Relaxed point defects in CoSi4 (I4/mmm)

Each is one defect in a periodic cell, named by the atoms that it adds and removes. Nearby atoms may have rearranged, and its site needn't be the most stable one. Unless it was free, the lattice is the bulk crystal's, which may come from another functional.

One interstitial H atom (Co9HSi36), relaxed in r2SCAN with the lattice free:
46
Lattice="5.6448 -5.6197 -4.99 -5.6115 -5.6115 -4.9637 -5.6197 5.6447 -4.9901" pbc="T T T"
H -5.491 -5.465 -11.521
Si -1.894 -7.6 -11.305
Si -3.796 -5.624 -11.291
Si -5.65 -3.771 -11.291
Si -1.886 -3.791 -11.312
Si -7.626 -1.869 -11.305
Si -3.817 -1.86 -11.312
Co -0.001 -7.489 -9.987
Co -3.744 -3.718 -9.996
Co -0.001 -3.723 -9.995
Si 0.11 -9.33 -8.659
Si -1.859 -7.369 -8.663
Si -3.659 -5.58 -8.672
Si 0.12 -5.586 -8.671
Si -5.606 -3.634 -8.672
Si -1.855 -3.61 -8.668
Si -7.395 -1.834 -8.663
Si -3.636 -1.829 -8.668
Si 0.102 -1.835 -8.664
Si -9.356 0.136 -8.659
Si -5.611 0.145 -8.671
Si -1.861 0.128 -8.664
Si -0.031 -5.785 -6.314
Si -3.786 -5.727 -6.315
Si 3.726 -5.724 -6.336
Si -5.753 -3.76 -6.315
Si -2.004 -3.769 -6.322
Si 1.772 -3.781 -6.333
Si -0.044 -2.14 -6.325
Si -3.794 -1.979 -6.322
Si -5.811 -0.005 -6.314
Si -2.165 -0.019 -6.325
Si -3.807 1.798 -6.333
Si -5.749 3.752 -6.336
Co -1.895 -5.62 -4.997
Co 1.871 -5.62 -5.005
Co 5.619 -5.62 -5.004
Co -1.892 -1.867 -5.007
Co 1.859 -1.867 -5.022
Co -1.893 1.885 -5.022
Si -1.79 -3.723 -3.683
Si 1.983 -3.724 -3.691
Si -3.749 -1.764 -3.683
Si 0.006 -1.718 -3.703
Si -1.744 0.032 -3.703
Si -3.75 2.009 -3.691

One interstitial Fe atom (Co13FeSi52), relaxed in r2SCAN with the lattice free:
66
Lattice="-0.0002 -0.0001 -10.0843 9.3055 1.8611 -5.0414 1.861 -9.3056 -5.0422" pbc="T T T"
Si 9.306 -7.352 -18.786
Si 9.322 -3.721 -16.454
Si 9.296 -7.45 -16.445
Si 5.602 -7.438 -16.447
Si 7.443 -5.583 -16.447
Co 5.573 -5.576 -15.11
Co 9.31 -5.585 -15.11
Co 9.3 -1.86 -15.11
Co 9.305 1.852 -15.11
Si 1.861 -7.451 -13.765
Si 9.298 -7.451 -13.776
Si 5.607 -7.438 -13.775
Si 3.724 -5.583 -13.768
Si 7.443 -5.583 -13.774
Si 5.589 -3.719 -13.764
Si 9.323 -3.721 -13.767
Si 7.448 -1.956 -13.743
Si 9.402 0 -13.744
Si 1.871 -7.465 -11.405
Si 5.591 -7.448 -11.415
Si 9.306 -7.353 -11.435
Si 3.723 -5.585 -11.411
Si 7.431 -5.587 -11.411
Si 1.858 -3.72 -11.415
Si 5.578 -3.703 -11.404
Si 9.311 -3.726 -11.405
Si 3.722 -1.866 -11.405
Si 7.456 -1.858 -11.402
Si 5.59 -0.012 -11.403
Si 9.303 0.008 -11.402
Co 3.734 -7.434 -10.069
Co 7.454 -7.448 -10.068
Co 3.715 -3.736 -10.068
Co 7.444 -3.723 -10.068
Co 3.725 0.001 -10.069
Co 7.446 -0.001 -10.068
Si 1.871 -7.466 -8.733
Si 5.59 -7.449 -8.722
Si 3.726 -5.585 -8.726
Si 7.432 -5.587 -8.725
Si 1.858 -3.722 -8.722
Si 5.577 -3.705 -8.732
Si 9.31 -3.725 -8.732
Si 3.723 -1.866 -8.732
Si 7.458 -1.858 -8.734
Si 1.86 0.014 -8.725
Si 5.59 -0.011 -8.734
Si 9.303 0.009 -8.734
Si 1.859 -7.451 -6.373
Si 3.725 -5.586 -6.369
Si 1.842 -3.731 -6.362
Si 5.588 -3.718 -6.372
Si 7.448 -1.956 -6.393
Si 3.727 -1.878 -6.37
Si 1.865 0.002 -6.363
Si 5.491 -0.003 -6.393
Si 9.4 0 -6.393
Co 1.875 -5.594 -5.027
Co 1.863 -1.865 -5.026
Co 5.588 -1.855 -5.026
Fe 7.447 -0.001 -5.026
Si 1.847 -3.732 -3.69
Si 3.726 -1.878 -3.683
Si 1.866 0.002 -3.69
Si 5.493 -0.003 -3.659
Si 1.861 0.014 -1.328

One interstitial F atom (Co13FSi52), relaxed in r2SCAN with the lattice free:
66
Lattice="-0.0004 -0.021 10.0114 -9.3693 -1.8685 -5.0011 1.872 -9.3721 -4.9822" pbc="T T T"
Si -7.449 -9.33 -8.648
Si -7.502 -9.426 -6.292
Si -3.762 -9.447 -6.3
Si -5.622 -7.519 -6.306
Si -7.478 -5.7 -6.314
Co -5.641 -9.364 -4.964
Co -1.904 -9.355 -4.974
Co -5.601 -5.638 -4.981
Si 0.008 -8.993 -3.669
Si -7.461 -5.638 -3.655
Si -3.746 -5.503 -3.654
Si -8.962 -3.723 -3.677
Si -5.607 -3.738 -3.672
Si -7.456 -1.737 -3.66
Si -7.502 -9.383 -3.643
Si -3.774 -9.263 -3.641
Si -5.627 -7.489 -3.646
Si -1.907 -7.461 -3.647
Si -7.506 -9.397 -1.292
Si -3.773 -9.405 -1.283
Si -0.024 -9.408 -1.327
Si -5.624 -7.589 -1.292
Si -1.879 -7.558 -1.287
Si -3.752 -5.665 -1.308
Si 0.038 -5.674 -1.309
Si -7.469 -5.648 -1.297
Si -5.653 -3.882 -1.318
Si -1.877 -3.783 -1.266
Si -7.444 -1.891 -1.3
Si -3.675 -1.908 -1.259
Co -7.459 -11.253 0.032
Co -7.483 -7.501 0.032
Co -3.757 -7.527 0.031
Co -0.008 -7.537 0.038
Co -7.528 -3.756 0.031
Co -3.798 -3.8 0.011
Co 0.036 -3.806 0.011
Si -5.663 -3.774 1.343
Si -1.872 -3.83 1.316
Si -7.482 -1.87 1.33
Si -4.144 -1.858 1.325
Si -3.66 -9.368 1.365
Si 0.011 -9.386 1.384
Si -5.619 -7.405 1.355
Si -1.877 -7.39 1.355
Si -7.571 -5.625 1.35
Si -3.767 -5.633 1.359
Si 0.037 -5.642 1.357
F -1.891 -2.084 1.438
Si -1.915 -7.527 3.709
Si 0.001 -5.79 3.716
Si -3.739 -5.743 3.711
Si -5.696 -3.787 3.709
Si -1.873 -3.799 3.698
Si -3.752 -1.963 3.672
Si -0.002 -1.968 3.668
Si -7.475 -1.933 3.689
Si -0.006 -9.54 3.77
Co -1.868 -5.628 5.044
Co -5.596 -1.896 5.03
Co -1.877 -1.89 5.017
Si 0.002 -5.546 6.346
Si -1.878 -3.743 6.363
Si -3.737 -1.822 6.37
Si -0.016 -1.813 6.365
Si -0.082 -1.926 8.75

One interstitial Be atom (BeCo13Si52), relaxed in r2SCAN with the lattice free:
66
Lattice="-0.0135 -0.0257 10.04 -9.3197 -1.8534 -5.0037 1.877 -9.3442 -4.9993" pbc="T T T"
Si -7.371 -9.322 -8.708
Si -7.449 -9.222 -6.378
Si -3.709 -9.434 -6.336
Si -5.584 -7.504 -6.339
Si -7.449 -5.718 -6.329
Co -5.609 -9.389 -5.004
Co -1.85 -9.342 -5.005
Co -5.57 -5.632 -5.015
Si -3.698 -9.232 -3.667
Si 0.042 -9.224 -3.695
Si -5.489 -7.471 -3.666
Si -1.754 -7.446 -3.684
Si -7.43 -5.499 -3.683
Si -3.704 -5.505 -3.68
Si -5.534 -3.736 -3.689
Si -7.431 -1.738 -3.704
Si -7.425 -9.131 -3.619
Si -0.168 -9.387 -1.374
Si -7.304 -1.904 -1.377
Si -7.513 -9.385 -1.299
Si -3.772 -9.388 -1.31
Si -5.58 -7.622 -1.311
Si -1.856 -7.567 -1.328
Si -7.454 -5.643 -1.327
Si -3.76 -5.646 -1.325
Si -0.06 -5.643 -1.336
Si -5.603 -3.877 -1.331
Si -1.881 -3.844 -1.324
Si -3.764 -1.898 -1.323
Co -7.434 -7.478 0.022
Co -3.691 -7.495 0.015
Co 0.055 -7.528 0.005
Co -3.742 -3.754 0
Co 0.006 -3.767 -0.006
Co -7.484 -3.72 0.009
Be -9.321 -1.881 0.003
Si -3.663 -9.348 1.343
Si -5.549 -7.41 1.341
Si -1.827 -7.364 1.347
Si -3.665 -5.599 1.342
Si 0.04 -5.602 1.342
Si -5.575 -3.68 1.343
Si -1.851 -3.621 1.326
Si -3.65 -1.858 1.324
Si 0.089 -1.863 1.312
Si -0.137 -9.336 1.396
Si -7.368 -5.603 1.352
Si -7.263 -1.855 1.383
Si -0.004 -2.112 3.633
Si 0.006 -9.519 3.72
Si -1.899 -7.506 3.706
Si 0.002 -5.761 3.696
Si -3.721 -5.748 3.694
Si -5.679 -3.797 3.699
Si -1.931 -3.769 3.681
Si -7.468 -2.019 3.705
Si -3.728 -2.014 3.68
Co -1.855 -5.605 5.031
Co -9.316 -1.891 5.026
Co -5.575 -1.901 5.021
Co -1.819 -1.843 5.021
Si 0.022 -5.529 6.343
Si -1.844 -3.736 6.357
Si 0.021 -2.024 6.392
Si -3.719 -1.831 6.354
Si -0.063 -1.925 8.723

One interstitial C atom (CCo13Si52), relaxed in r2SCAN with the lattice free:
66
Lattice="0.0073 -0.1049 10.0809 -9.3638 -1.8037 -5.0287 1.8781 -9.2753 -4.9438" pbc="T T T"
Si -7.47 -9.226 -8.659
Si -3.745 -9.266 -6.303
Si -7.477 -9.015 -6.311
Si -5.572 -7.419 -6.305
Si -7.456 -5.49 -6.274
Co -5.623 -9.338 -5.001
Co -1.883 -9.27 -4.978
Co -5.578 -5.559 -4.977
Si -7.427 -1.632 -3.762
Si -7.475 -9.278 -3.652
Si -0.046 -9.131 -3.674
Si -5.673 -3.649 -3.658
Si -3.748 -9.257 -3.645
Si -5.605 -7.428 -3.64
Si -1.925 -7.403 -3.638
Si -7.455 -5.476 -3.624
Si -3.734 -5.495 -3.629
Si -7.661 -2.003 -1.402
Si 0.269 -9.456 -1.318
Si -7.464 -9.33 -1.297
Si -3.667 -9.321 -1.28
Si -5.574 -7.612 -1.274
Si -1.846 -7.413 -1.278
Si -7.367 -5.652 -1.268
Si -3.66 -5.593 -1.272
Si 0.008 -5.58 -1.272
Si -5.6 -3.716 -1.282
Si -1.837 -3.706 -1.254
Si -3.769 -1.877 -1.317
Co -7.468 -11.154 0.035
Co 0.037 -7.518 0.026
Co -7.448 -7.492 0.073
Co -3.72 -7.448 0.067
Co -3.689 -3.731 0.057
Co 0.043 -3.704 0.089
Co -7.358 -3.814 0.15
Si -7.479 -1.879 1.323
Si -0.117 -1.709 1.321
Si -3.658 -9.304 1.415
Si 0.029 -9.338 1.403
Si -1.829 -7.456 1.378
Si -5.576 -7.418 1.406
Si -3.765 -5.589 1.393
Si 0.015 -5.601 1.406
Si -5.536 -3.699 1.414
Si -1.832 -3.601 1.411
Si -3.705 -1.83 1.358
Si -7.373 -5.647 1.454
C 0.045 -1.01 3.062
Si -1.869 -7.537 3.745
Si -7.445 -1.944 3.699
Si -3.664 -1.93 3.727
Si 0.005 -9.405 3.776
Si 0.036 -5.802 3.781
Si -3.711 -5.709 3.76
Si -5.539 -3.785 3.762
Si -1.939 -3.83 3.758
Si 0.048 -2.492 4.105
Co -5.568 -1.901 5.019
Co -1.849 -5.682 5.088
Co -1.912 -1.993 5.171
Si 0.026 -5.525 6.427
Si -3.753 -1.875 6.417
Si 0.038 -1.759 6.427
Si -1.907 -3.831 6.476
Si 0.079 -1.979 8.764

One interstitial Ni atom (Co13NiSi52), relaxed in r2SCAN with the lattice free:
66
Lattice="-0.0022 -0.0004 10.0786 -9.3164 -1.8636 -5.0379 1.8642 -9.317 -5.0396" pbc="T T T"
Si -7.452 -9.32 -8.763
Si -3.725 -9.298 -6.4
Si -7.459 -9.181 -6.424
Si -5.579 -7.45 -6.404
Si -7.452 -5.581 -6.39
Co -5.585 -9.305 -5.059
Co -1.864 -9.312 -5.059
Co -5.584 -5.601 -5.057
Si -3.723 -9.296 -3.715
Si 0.006 -9.323 -3.724
Si -7.454 -9.179 -3.69
Si -5.564 -7.451 -3.71
Si -1.826 -7.442 -3.725
Si -7.449 -5.575 -3.724
Si -3.727 -5.581 -3.716
Si -5.604 -3.733 -3.725
Si -7.46 -1.846 -3.724
Si -7.482 -9.321 -1.351
Si -3.747 -9.311 -1.351
Si -0.137 -9.316 -1.386
Si -5.585 -7.475 -1.35
Si -1.867 -7.431 -1.365
Si -7.445 -5.592 -1.36
Si -3.735 -5.588 -1.36
Si -0.024 -5.583 -1.361
Si -5.594 -3.743 -1.365
Si -1.876 -3.697 -1.351
Si -7.324 -1.859 -1.385
Si -3.729 -1.864 -1.351
Ni 1.861 -9.314 -0.019
Co -7.454 -7.452 -0.017
Co -3.715 -7.443 -0.017
Co -0.012 -7.445 -0.018
Co -7.447 -3.73 -0.018
Co -3.743 -3.731 -0.019
Co -0.004 -3.723 -0.019
Si -3.729 -9.31 1.315
Si -0.134 -9.315 1.348
Si -5.582 -7.478 1.314
Si -1.864 -7.431 1.329
Si -7.434 -5.591 1.325
Si -3.723 -5.586 1.324
Si -0.013 -5.583 1.324
Si -5.591 -3.744 1.329
Si -1.873 -3.699 1.314
Si -7.321 -1.858 1.349
Si -3.711 -1.864 1.315
Si 0.024 -1.854 1.315
Si 0.001 -9.329 3.687
Si -1.854 -7.441 3.689
Si -3.731 -5.594 3.679
Si -0.009 -5.6 3.688
Si -5.632 -3.733 3.689
Si -1.894 -3.723 3.674
Si -0.004 -1.995 3.653
Si -7.464 -1.852 3.688
Si -3.735 -1.879 3.679
Co 1.86 -9.314 5.02
Co -1.874 -5.573 5.021
Co -5.594 -1.863 5.022
Co -1.873 -1.87 5.022
Si -0.006 -5.593 6.354
Si -1.879 -3.724 6.368
Si 0.001 -1.993 6.388
Si -3.733 -1.876 6.364
Si -0.006 -1.854 8.727

One interstitial O atom (Co13OSi52), relaxed in r2SCAN with the lattice free:
66
Lattice="-0.028 0.0256 10.0429 -9.3759 -1.8845 -5 1.8708 -9.377 4.9961" pbc="T T T"
Si -7.472 -1.923 -3.681
Si -5.659 -3.737 -1.353
Si -7.381 -5.608 -1.322
Si -7.516 -1.836 -1.315
Si -3.74 -1.838 -1.313
Co -7.502 -7.49 0.008
Co -7.499 -3.735 0.023
Co -3.772 -3.733 -0.039
Si -1.849 -4.21 1.06
Si -7.383 -9.395 1.331
Si -5.624 -7.586 1.33
Si -7.617 -5.62 1.306
Si -3.814 -5.639 1.322
Si -5.621 -3.752 1.346
Si -7.484 -1.854 1.338
Si -3.976 -1.858 1.328
Si 0.28 -1.872 1.326
O -1.632 -3.5 2.511
Si -7.526 -9.284 3.692
Si -3.788 -9.278 3.674
Si -5.741 -7.472 3.687
Si -1.992 -7.464 3.67
Si -0.021 -5.844 3.681
Si -3.806 -5.63 3.694
Si -7.521 -5.545 3.665
Si -5.789 -3.704 3.717
Si -7.516 -1.794 3.703
Si -3.797 -1.712 3.701
Si -0.014 -1.573 3.679
Si -2.369 -3.683 3.955
Co -1.9 -9.354 4.994
Co -5.637 -9.347 5.019
Co -5.67 -5.611 5.009
Co -1.899 -5.616 5.047
Co -5.652 -1.83 5.044
Co -1.886 -1.807 5.09
Si -7.503 -9.465 6.345
Si -3.76 -9.359 6.343
Si 0.002 -9.188 6.32
Si -5.575 -7.473 6.347
Si 0.006 -5.606 6.313
Si -5.457 -3.73 6.33
Si -1.646 -3.726 6.343
Si 0.012 -1.846 6.342
Si -1.812 -7.496 6.356
Si -7.528 -5.639 6.355
Si -3.781 -5.64 6.35
Si -3.773 -1.821 6.371
Si -7.604 -9.344 8.707
Si -3.876 -9.332 8.703
Si -0.081 -9.349 8.684
Si -5.673 -7.418 8.706
Si -1.91 -7.31 8.714
Si -3.814 -5.589 8.704
Si 0.002 -5.613 8.676
Si -1.913 -3.498 8.695
Si -0.06 -1.817 8.721
Co -7.532 -11.214 10.021
Co -3.792 -7.474 10.031
Co -0.015 -7.489 10.021
Co -0.003 -3.731 9.962
Si -1.897 -7.543 11.34
Si -3.714 -9.343 11.362
Si -0.017 -9.325 11.384
Si 0.11 -5.622 11.351
Si -0.046 -9.411 13.747

One interstitial N atom (Co13NSi52), relaxed in r2SCAN with the lattice free:
66
Lattice="0.0004 -0.0002 -10.0558 9.3373 1.8672 -5.0278 1.8677 -9.3372 -5.028" pbc="T T T"
Si 9.325 -7.471 -18.782
Si 5.679 -7.467 -16.43
Si 9.378 -7.477 -16.389
Si 7.456 -5.593 -16.425
Si 9.3 -3.731 -16.426
Co 5.582 -5.596 -15.092
Co 9.3 -5.577 -15.089
Co 9.347 -1.858 -15.098
Si 1.871 -7.456 -13.754
Si 5.631 -7.469 -13.761
Si 9.358 -7.48 -13.782
Si 3.727 -5.581 -13.757
Si 7.455 -5.623 -13.755
Si 5.606 -3.736 -13.753
Si 9.339 -3.732 -13.756
Si 7.484 -1.892 -13.757
Si 9.342 -0.016 -13.754
Si 1.864 -7.508 -11.361
Si 9.344 -7.472 -11.406
Si 5.611 -7.431 -11.398
Si 3.747 -5.586 -11.397
Si 7.483 -5.608 -11.401
Si 1.874 -3.811 -11.402
Si 5.605 -3.736 -11.398
Si 9.336 -3.66 -11.402
Si 3.726 -1.864 -11.401
Si 7.463 -1.886 -11.397
Si 5.6 -0.041 -11.398
Si 9.347 0.036 -11.361
Co 7.484 -7.477 -10.07
Co 3.765 -7.43 -10.061
Co 7.465 -3.76 -10.064
Co 3.746 -3.712 -10.064
Co 3.727 0.005 -10.07
Co 7.446 -0.042 -10.061
Si 1.862 -7.488 -8.754
Si 9.349 0.015 -8.754
Si 5.61 -7.471 -8.728
Si 3.719 -5.586 -8.727
Si 7.451 -5.614 -8.729
Si 1.873 -3.761 -8.733
Si 5.605 -3.736 -8.725
Si 9.338 -3.712 -8.733
Si 3.76 -1.858 -8.729
Si 7.493 -1.886 -8.727
Si 1.886 -0.002 -8.726
Si 5.601 -0.003 -8.728
N 0.003 -0.001 -6.499
Si 1.869 -7.475 -6.379
Si 3.733 -5.615 -6.373
Si 1.908 -3.741 -6.37
Si 5.605 -3.736 -6.37
Si 3.755 -1.878 -6.369
Si 7.477 -1.856 -6.373
Si 5.529 -0.005 -6.374
Si 9.34 0.003 -6.378
Si 1.833 0.006 -6.333
Co 1.864 -5.614 -5.042
Co 1.911 -1.895 -5.033
Co 5.629 -1.877 -5.036
Si 1.872 -3.74 -3.7
Si 3.755 -1.85 -3.699
Si 1.854 0.008 -3.726
Si 5.581 -0.003 -3.705
Si 1.866 0.001 -1.351
Co 0.003 -0.001 -0.009

One interstitial B atom (BCo13Si52), relaxed in r2SCAN with the lattice free:
66
Lattice="-0.0029 -0.0129 -9.979 9.3983 1.8759 -4.982 1.8776 -9.3861 4.9785" pbc="T T T"
Si 9.387 0.002 -13.571
Si 9.385 -3.591 -11.308
Si 7.458 -1.871 -11.293
Si 5.58 0.104 -11.314
Si 9.331 0.392 -11.17
Co 7.5 -3.786 -9.984
Co 3.724 -0.02 -9.987
Co 7.424 -0.039 -9.972
Si 9.385 -7.649 -8.656
Si 7.565 -5.664 -8.671
Si 5.616 -3.959 -8.679
Si 9.383 -3.896 -8.673
Si 3.703 -1.94 -8.673
Si 7.414 -1.94 -8.658
Si 9.32 -0.308 -8.684
Si 1.844 -0.18 -8.686
Si 5.568 -0.18 -8.645
Si 2.365 0.064 -6.438
Si 5.631 -7.491 -6.313
Si 9.199 -7.475 -6.296
Si 3.721 -5.51 -6.329
Si 7.474 -5.501 -6.329
Si 1.893 -3.723 -6.316
Si 5.674 -3.746 -6.329
Si 9.341 -3.682 -6.318
Si 3.795 -1.853 -6.313
Si 7.526 -1.727 -6.31
Si 5.697 0.018 -6.299
Si 9.439 0.049 -6.337
Co 1.856 -5.664 -5.013
Co 5.598 -5.633 -5.012
Co 9.317 -5.587 -5.011
Co 1.871 -1.853 -4.974
Co 5.645 -1.898 -4.989
Co 9.388 -1.826 -4.982
B 0.854 -0.015 -4.993
Si 1.832 -7.555 -3.665
Si 9.194 -7.554 -3.704
Si 5.591 -7.538 -3.699
Si 3.727 -5.811 -3.696
Si 7.464 -5.757 -3.678
Si 1.844 -3.797 -3.673
Si 5.662 -3.807 -3.669
Si 9.343 -3.757 -3.679
Si 3.779 -2.106 -3.667
Si 7.524 -1.984 -3.659
Si 5.651 -0.028 -3.688
Si 2.369 -0.081 -3.556
Si 9.397 -7.393 -1.348
Si 5.669 -7.295 -1.348
Si 1.817 -7.217 -1.313
Si 3.746 -5.623 -1.344
Si 7.626 -5.601 -1.339
Si 1.871 -3.601 -1.314
Si 5.634 -3.593 -1.323
Si 3.768 -1.876 -1.314
Si 1.85 0.158 -1.305
Co 3.749 -7.569 -0.035
Co 7.512 -7.509 -0.012
Co 11.249 -7.501 -0.01
Co 3.754 -3.778 -0.009
Si 1.808 -7.915 1.179
Si 5.665 -7.534 1.303
Si 3.729 -5.697 1.298
Si 1.859 -3.93 1.31
Si 1.904 -7.508 3.576
